Relaxed surfaces of Ac2SeTe (R-3m)

Miller indices refer to the conventional cell with roughly a = 4.6 Å, c = 22.5 Å. A slab's termination, or an adsorbate's site, needn't be the most stable one. Unless it was free, the lattice is the bulk crystal's, which may come from another functional.

A (10-14) slab with Se2 beyond the crystal's formula (12 Ac, 8 Se and 6 Te atoms), relaxed in r2SCAN+rVV10:
26
Lattice="4.5621 0 0 0 18.4427 0 0 0 25.7629" pbc="T T F"
Te 2.281 2.393 7.877
Se 2.281 16.456 8.053
Ac 0 4.875 8.159
Se 2.281 6.776 8.199
Ac 0 18.375 8.178
Te 0 13.749 11.033
Se 0 9.255 11.123
Ac 2.281 16.172 11.091
Se 0 18.396 11.204
Te 0 4.65 11.349
Ac 2.281 7.146 11.294
Ac 2.281 2.164 11.398
Ac 2.281 11.374 11.506
Ac 0 9.326 14.257
Ac 0 0.093 14.365
Te 2.281 16.049 14.414
Ac 0 13.553 14.468
Se 2.281 2.304 14.559
Se 2.281 11.444 14.64
Ac 0 4.528 14.672
Te 2.281 6.951 14.73
Ac 2.281 2.325 17.584
Se 0 13.924 17.564
Ac 2.281 15.824 17.604
Se 0 4.243 17.71
Te 0 18.307 17.886

A (10-14) slab (8 Ac, 4 Se and 4 Te atoms), relaxed in r2SCAN+rVV10:
16
Lattice="4.5621 0 0 0 9.2213 0 0 0 25.7629" pbc="T T F"
Te 2.281 2.365 7.805
Se 2.281 6.955 7.78
Ac 0 4.827 8.163
Ac 0 9.126 8.284
Ac 2.281 7.079 11.029
Ac 2.281 2.16 11.24
Se 0 0.018 11.37
Te 0 4.614 11.379
Se 2.281 2.239 14.392
Te 2.281 6.864 14.383
Ac 0 0.097 14.523
Ac 0 4.399 14.734
Ac 2.281 2.352 17.479
Ac 2.281 6.651 17.6
Se 0 4.524 17.982
Te 0 9.114 17.958

A (10-14) slab with SeTe beyond the crystal's formula (14 Ac, 8 Se and 8 Te atoms), relaxed in r2SCAN+rVV10:
30
Lattice="9.1243 0 0 0 9.2213 0 0 0 25.7629" pbc="T T F"
Te 2.293 2.319 7.867
Te 6.805 2.299 7.941
Se 2.167 6.991 8.001
Se 6.934 7.017 8.05
Ac 9.102 4.743 8.112
Ac 4.535 9.063 8.22
Ac 0.006 9.194 8.313
Te 4.553 4.607 11.137
Ac 2.276 7.04 11.171
Ac 6.843 7.018 11.24
Se 4.581 9.188 11.249
Ac 2.306 2.137 11.277
Te 0.009 4.577 11.289
Se 9.101 9.212 11.333
Ac 6.815 2.174 11.356
Ac 4.59 0.083 14.407
Se 2.304 2.266 14.43
Ac 9.099 0.12 14.486
Se 6.824 2.29 14.514
Ac 4.563 4.461 14.523
Te 2.272 6.901 14.474
Ac 0.005 4.438 14.592
Te 6.853 6.871 14.626
Ac 2.275 2.284 17.45
Ac 6.87 2.415 17.543
Se 4.472 4.461 17.713
Ac 2.304 6.735 17.651
Se 0.114 4.487 17.762
Te 4.6 9.18 17.821
Te 9.112 9.16 17.896

A (10-14) slab with SeTe beyond the crystal's formula (14 Ac, 8 Se and 8 Te atoms), relaxed in r2SCAN+rVV10:
30
Lattice="4.5621 0 0 0 18.4427 0 0 0 28.771" pbc="T T F"
Se 0 5.043 7.942
Ac 2.281 7.062 7.893
Te 0 9.383 7.962
Te 2.281 2.197 10.926
Ac 0 4.648 10.884
Se 2.281 6.92 11.021
Te 2.281 11.638 11.107
Se 2.281 16.123 11.093
Ac 0 9.216 11.214
Ac 0 13.998 11.39
Ac 0 18.271 11.4
Te 0 4.616 14.188
Ac 2.281 7.077 14.272
Se 0 0 14.386
Ac 2.281 2.161 14.392
Se 0 9.221 14.386
Ac 2.281 16.282 14.379
Ac 2.281 11.366 14.499
Te 0 13.826 14.583
Ac 0 0.172 17.371
Ac 0 4.445 17.381
Ac 0 9.227 17.557
Se 2.281 2.32 17.678
Te 2.281 6.805 17.664
Se 2.281 11.523 17.75
Te 2.281 16.245 17.845
Ac 0 13.795 17.887
Te 0 9.06 20.809
Se 0 13.399 20.829
Ac 2.281 11.381 20.878

A (10-14) slab with Ac2Se2 beyond the crystal's formula (14 Ac, 8 Se and 6 Te atoms), relaxed in r2SCAN+rVV10:
28
Lattice="4.5621 0 0 0 18.4427 0 0 0 25.7629" pbc="T T F"
Se 2.281 6.937 7.827
Te 2.281 2.47 7.876
Se 2.281 16.532 8.039
Ac 0 0.028 8.19
Ac 0 4.884 8.222
Ac 0 9.028 8.417
Te 0 13.795 11.115
Ac 2.281 16.221 11.066
Ac 2.281 7.11 11.167
Ac 2.281 11.4 11.246
Se 0 18.435 11.227
Ac 2.281 2.181 11.373
Te 0 4.632 11.405
Se 0 9.27 11.464
Se 2.281 11.43 14.299
Ac 0 0.076 14.39
Te 2.281 16.068 14.358
Se 2.281 2.265 14.536
Ac 0 9.3 14.517
Te 2.281 6.904 14.648
Ac 0 13.59 14.596
Ac 0 4.479 14.697
Ac 2.281 11.671 17.346
Ac 2.281 15.816 17.541
Ac 2.281 2.229 17.573
Se 0 4.167 17.724
Se 0 13.763 17.936
Te 0 18.23 17.886

A (10-14) slab with Ac8Se4 beyond the crystal's formula (16 Ac, 8 Se and 4 Te atoms), relaxed in r2SCAN+rVV10:
28
Lattice="4.5621 0 0 0 18.4427 0 0 0 25.7629" pbc="T T F"
Te 2.281 2.302 7.843
Se 2.281 16.102 7.899
Ac 0 4.812 8.22
Se 2.281 6.989 8.17
Ac 0 18.223 8.297
Ac 0 9.29 8.449
Ac 0 13.912 8.634
Ac 2.281 16.109 11.114
Ac 2.281 11.462 11.178
Ac 2.281 2.142 11.296
Se 0 18.418 11.332
Te 0 4.586 11.37
Ac 2.281 7.062 11.418
Se 0 9.185 11.474
Se 2.281 11.514 14.289
Ac 0 13.637 14.345
Se 2.281 2.281 14.431
Te 2.281 16.114 14.392
Ac 0 0.115 14.467
Ac 0 4.591 14.649
Ac 0 9.238 14.585
Ac 2.281 6.788 17.129
Ac 2.281 11.41 17.314
Ac 2.281 2.477 17.466
Ac 2.281 15.888 17.543
Se 0 13.711 17.593
Se 0 4.598 17.864
Te 0 18.397 17.92
